Relaxed structures: P63/mmc BN(0001) on Pnma GeSe(100)

13 cells of BN(0001) on 4 of GeSe(100), with [52-70] along [021]; the film is strained by +1.3% and −3.1% in the plane and +0.0% along its normal. The learned potential PET-MAD placed the film on the substrate, for up to three pairs of terminations. DFT then relaxed up to 6 Å on each side of the interface, with the rest of the substrate held and the rest of the film rigid, and the same atoms of each slab alone.

The interface (78 B, 40 Ge, 78 N and 40 Se atoms), relaxed in r2SCAN+rVV10:
236
Lattice="7.5709 4.5711 0 -7.5709 4.5711 0 0 0 57.6" pbc="T T F"
Ge -0.952 2.819 6.504
Ge 2.833 2.819 6.504
Ge -0.952 7.391 6.504
Ge 2.833 7.391 6.504
Se -6.628 4.536 6.716
Se -2.842 4.536 6.716
Se 0.943 4.536 6.716
Se 4.729 4.536 6.716
Se -0.948 2.262 8.977
Se 2.837 2.262 8.977
Se -0.948 6.833 8.977
Se 2.837 6.833 8.977
Ge -6.627 5.123 9.192
Ge -2.841 5.123 9.192
Ge 0.944 5.123 9.192
Ge 4.729 5.123 9.192
Ge -4.732 4.04 12.02
Ge -0.946 4.04 12.02
Ge 2.839 4.04 12.02
Ge 6.625 4.04 12.02
Se -2.839 2.337 12.288
Se 0.946 2.337 12.288
Se -2.839 6.908 12.288
Se 0.946 6.908 12.288
Se -4.732 4.623 14.516
Se -0.946 4.623 14.516
Se 2.839 4.623 14.516
Se 6.625 4.623 14.516
Ge -2.839 1.754 14.784
Ge 0.946 1.754 14.784
Ge -2.839 6.325 14.784
Ge 0.946 6.325 14.784
Ge -0.946 2.817 17.472
Ge 2.839 2.817 17.472
Ge -0.946 7.388 17.472
Ge 2.839 7.388 17.472
Se -6.625 4.519 17.74
Se -2.839 4.519 17.74
Se 0.946 4.519 17.74
Se 4.732 4.519 17.74
Se -0.946 2.234 19.968
Se 2.839 2.234 19.968
Se -0.946 6.805 19.968
Se 2.839 6.805 19.968
Ge -6.625 5.103 20.236
Ge -2.839 5.103 20.236
Ge 0.946 5.103 20.236
Ge 4.732 5.103 20.236
Ge -4.732 4.04 22.924
Ge -0.946 4.04 22.924
Ge 2.839 4.04 22.924
Ge 6.625 4.04 22.924
Se -2.839 2.337 23.192
Se 0.946 2.337 23.192
Se -2.839 6.908 23.192
Se 0.946 6.908 23.192
Se -4.732 4.623 25.421
Se -0.946 4.623 25.421
Se 2.839 4.623 25.421
Se 6.625 4.623 25.421
Ge -2.839 1.754 25.689
Ge 0.946 1.754 25.689
Ge -2.839 6.325 25.689
Ge 0.946 6.325 25.689
Ge -0.942 2.826 28.494
Ge 2.843 2.827 28.495
Ge -0.944 7.391 28.506
Ge 2.843 7.388 28.504
Se -6.62 4.534 28.691
Se -2.838 4.538 28.678
Se 0.95 4.545 28.683
Se 4.738 4.541 28.683
Se -0.943 2.254 30.993
Se 2.846 2.253 30.995
Se -0.947 6.817 31.006
Se 2.845 6.812 31.005
Ge -6.618 5.109 31.166
Ge -2.839 5.09 31.159
Ge 0.944 5.094 31.162
Ge 4.744 5.094 31.161
N -1.296 1.244 34.548
N 1.034 1.947 34.548
B -1.672 2.643 34.54
N -3.042 3.003 34.546
N -0.713 3.707 34.547
B -3.42 4.399 34.547
B 0.074 0.883 34.556
B 2.405 1.588 34.565
N 3.364 2.651 34.592
B 0.657 3.346 34.561
B -5.75 3.696 34.572
B 2.987 4.048 34.593
N 1.617 4.409 34.596
N -4.79 4.761 34.55
B 5.316 4.751 34.567
B -1.089 5.103 34.56
N 3.945 5.113 34.584
N -2.459 5.465 34.555
B 1.24 5.807 34.597
N -0.129 6.167 34.576
B 3.568 6.511 34.577
B -2.837 6.863 34.575
N 2.199 6.871 34.6
B -0.508 7.565 34.57
N -1.878 7.926 34.573
N 0.451 8.628 34.576
N 0.102 0.873 37.865
B -1.268 1.233 37.864
N 2.432 1.575 37.866
B 1.062 1.936 37.867
N -1.645 2.631 37.862
B 3.391 2.639 37.866
B -3.015 2.991 37.864
N 0.685 3.334 37.867
N -5.721 3.685 37.868
B -0.685 3.694 37.864
N 3.014 4.037 37.869
N -3.391 4.389 37.863
B 1.644 4.398 37.869
B -4.761 4.749 37.866
N 5.343 4.74 37.865
N -1.063 5.092 37.864
B 3.974 5.101 37.867
B -2.432 5.453 37.864
N 1.267 5.795 37.87
B -0.103 6.156 37.867
N 3.596 6.499 37.867
N -2.81 6.85 37.865
B 2.226 6.859 37.868
N -0.48 7.554 37.867
B -1.85 7.914 37.866
B 0.48 8.617 37.867
B 0.052 0.921 41.104
N -1.317 1.281 41.103
B 2.382 1.624 41.104
N 1.012 1.984 41.103
B -1.695 2.679 41.104
N 3.341 2.688 41.103
N -3.065 3.039 41.103
B 0.635 3.382 41.104
B -5.771 3.734 41.104
N -0.735 3.743 41.103
B 2.964 4.085 41.104
B -3.442 4.437 41.104
N 1.594 4.446 41.103
N -4.812 4.797 41.103
B 5.294 4.789 41.104
B -1.113 5.14 41.104
N 3.924 5.149 41.103
N -2.482 5.501 41.103
B 1.217 5.843 41.104
N -0.153 6.204 41.103
B 3.546 6.547 41.104
B -2.86 6.898 41.104
N 2.177 6.907 41.103
B -0.53 7.601 41.104
N -1.9 7.962 41.103
N 0.43 8.665 41.103
N 0.053 0.918 44.34
B -1.317 1.278 44.34
N 2.383 1.621 44.34
B 1.013 1.982 44.34
N -1.694 2.676 44.34
B 3.342 2.685 44.34
B -3.064 3.036 44.34
N 0.635 3.379 44.34
N -5.771 3.731 44.34
B -0.734 3.74 44.34
N 2.965 4.082 44.34
N -3.441 4.434 44.34
B 1.595 4.443 44.34
B -4.811 4.795 44.34
N 5.295 4.786 44.34
N -1.112 5.137 44.34
B 3.925 5.146 44.34
B -2.481 5.498 44.34
N 1.218 5.841 44.34
B -0.152 6.201 44.34
N 3.547 6.544 44.34
N -2.859 6.895 44.34
B 2.177 6.904 44.34
N -0.529 7.599 44.34
B -1.899 7.959 44.34
B 0.43 8.662 44.34
B 0.047 0.941 47.673
N -1.323 1.302 47.673
B 2.377 1.644 47.673
N 1.007 2.005 47.673
B -1.7 2.699 47.673
N 3.336 2.708 47.673
N -3.07 3.06 47.673
B 0.63 3.402 47.673
B -5.776 3.754 47.673
N -0.74 3.763 47.673
B 2.959 4.106 47.673
B -3.447 4.457 47.673
N 1.589 4.466 47.673
N -4.817 4.818 47.673
B 5.289 4.809 47.673
B -1.117 5.16 47.673
N 3.919 5.17 47.673
N -2.487 5.521 47.673
B 1.212 5.864 47.673
N -0.158 6.224 47.673
B 3.542 6.567 47.673
B -2.865 6.918 47.673
N 2.172 6.928 47.673
B -0.535 7.622 47.673
N -1.905 7.982 47.673
N 0.424 8.686 47.673
N 0.081 0.903 50.991
B -1.289 1.264 50.992
N 2.41 1.606 50.991
B 1.041 1.967 50.992
N -1.667 2.661 50.991
B 3.37 2.67 50.992
B -3.036 3.022 50.992
N 0.663 3.364 50.991
N -5.743 3.716 50.991
B -0.706 3.725 50.992
N 2.992 4.068 50.991
N -3.414 4.419 50.991
B 1.623 4.428 50.992
B -4.783 4.78 50.992
N 5.322 4.771 50.991
N -1.084 5.123 50.991
B 3.953 5.132 50.992
B -2.454 5.483 50.992
N 1.245 5.826 50.991
B -0.124 6.186 50.992
N 3.575 6.529 50.991
N -2.831 6.881 50.991
B 2.205 6.89 50.992
N -0.502 7.584 50.991
B -1.871 7.945 50.992
B 0.458 8.648 50.992

The strained slab of P63/mmc BN(0001) alone (78 B and 78 N atoms), relaxed in r2SCAN+rVV10:
156
Lattice="7.5709 4.5711 0 -7.5709 4.5711 0 0 0 30.24" pbc="T T F"
B 0.056 0.905 6.852
N -1.315 1.266 6.853
B 2.385 1.608 6.852
N 1.015 1.968 6.853
B -1.691 2.663 6.852
N 3.345 2.671 6.853
N -3.062 3.023 6.853
B 0.638 3.366 6.852
B -5.768 3.717 6.852
N -0.732 3.727 6.853
B 2.968 4.069 6.852
B -3.438 4.421 6.852
N 1.598 4.43 6.853
N -4.809 4.781 6.853
B 5.297 4.773 6.852
B -1.109 5.125 6.852
N 3.927 5.133 6.853
N -2.479 5.485 6.853
B 1.221 5.827 6.852
N -0.149 6.188 6.853
B 3.55 6.531 6.852
B -2.856 6.883 6.852
N 2.18 6.891 6.853
B -0.526 7.585 6.852
N -1.896 7.946 6.853
N 0.433 8.649 6.853
N 0.081 0.878 10.165
B -1.288 1.24 10.166
N 2.411 1.582 10.165
B 1.041 1.942 10.165
N -1.665 2.637 10.165
B 3.37 2.646 10.166
B -3.036 2.997 10.165
N 0.664 3.34 10.165
N -5.742 3.691 10.165
B -0.706 3.701 10.165
N 2.993 4.043 10.165
N -3.413 4.394 10.165
B 1.623 4.404 10.166
N 5.323 4.746 10.165
B -4.783 4.755 10.165
N -1.084 5.098 10.165
B 3.953 5.108 10.166
B -2.454 5.459 10.166
N 1.246 5.801 10.165
B -0.124 6.162 10.166
N 3.575 6.505 10.165
N -2.831 6.856 10.165
B 2.206 6.865 10.166
N -0.501 7.559 10.165
B -1.871 7.92 10.166
B 0.459 8.623 10.165
B 0.063 0.889 13.501
N -1.307 1.25 13.5
B 2.392 1.593 13.501
N 1.023 1.953 13.5
B -1.684 2.647 13.501
N 3.352 2.656 13.5
N -3.054 3.008 13.5
B 0.645 3.351 13.501
B -5.761 3.702 13.501
N -0.725 3.711 13.5
B 2.975 4.054 13.501
B -3.432 4.405 13.501
N 1.605 4.414 13.5
N -4.801 4.766 13.5
B 5.304 4.757 13.501
B -1.102 5.109 13.501
N 3.934 5.118 13.5
N -2.472 5.469 13.5
B 1.227 5.812 13.501
N -0.142 6.173 13.5
B 3.557 6.515 13.501
B -2.849 6.867 13.501
N 2.187 6.876 13.5
B -0.52 7.57 13.501
N -1.889 7.931 13.5
N 0.44 8.634 13.5
N 0.064 0.887 16.737
B -1.306 1.247 16.736
N 2.393 1.59 16.737
B 1.023 1.95 16.736
N -1.684 2.645 16.737
B 3.353 2.654 16.736
B -3.053 3.005 16.736
N 0.646 3.348 16.737
N -5.76 3.7 16.737
B -0.724 3.708 16.736
N 2.975 4.051 16.737
N -3.431 4.403 16.737
B 1.606 4.412 16.736
B -4.801 4.763 16.736
N 5.305 4.754 16.737
N -1.101 5.106 16.737
B 3.935 5.115 16.736
B -2.471 5.466 16.736
N 1.228 5.809 16.737
B -0.142 6.17 16.736
N 3.558 6.513 16.737
N -2.848 6.864 16.737
B 2.188 6.873 16.736
N -0.519 7.567 16.737
B -1.889 7.928 16.736
B 0.441 8.631 16.736
B 0.058 0.91 20.07
N -1.312 1.27 20.07
B 2.387 1.613 20.07
N 1.017 1.973 20.07
B -1.689 2.668 20.07
N 3.347 2.677 20.07
N -3.059 3.028 20.07
B 0.64 3.371 20.07
B -5.766 3.723 20.07
N -0.73 3.732 20.07
B 2.97 4.074 20.07
B -3.436 4.426 20.07
N 1.6 4.435 20.07
N -4.806 4.787 20.07
B 5.299 4.777 20.07
B -1.107 5.129 20.07
N 3.929 5.138 20.07
N -2.477 5.49 20.07
B 1.223 5.832 20.07
N -0.147 6.193 20.07
B 3.552 6.536 20.07
B -2.854 6.887 20.07
N 2.182 6.896 20.07
B -0.524 7.59 20.07
N -1.894 7.951 20.07
N 0.435 8.654 20.07
N 0.091 0.872 23.388
B -1.278 1.232 23.389
N 2.421 1.575 23.388
B 1.051 1.936 23.389
N -1.656 2.63 23.388
B 3.381 2.639 23.389
B -3.026 2.99 23.389
N 0.674 3.333 23.388
N -5.733 3.685 23.388
B -0.696 3.694 23.389
N 3.003 4.036 23.388
N -3.403 4.388 23.388
B 1.633 4.397 23.389
B -4.773 4.749 23.389
N 5.333 4.74 23.388
N -1.074 5.091 23.388
B 3.963 5.1 23.389
B -2.443 5.452 23.389
N 1.256 5.795 23.388
B -0.114 6.155 23.389
N 3.585 6.498 23.388
N -2.821 6.849 23.388
B 2.216 6.858 23.389
N -0.491 7.553 23.388
B -1.861 7.913 23.389
B 0.469 8.617 23.389
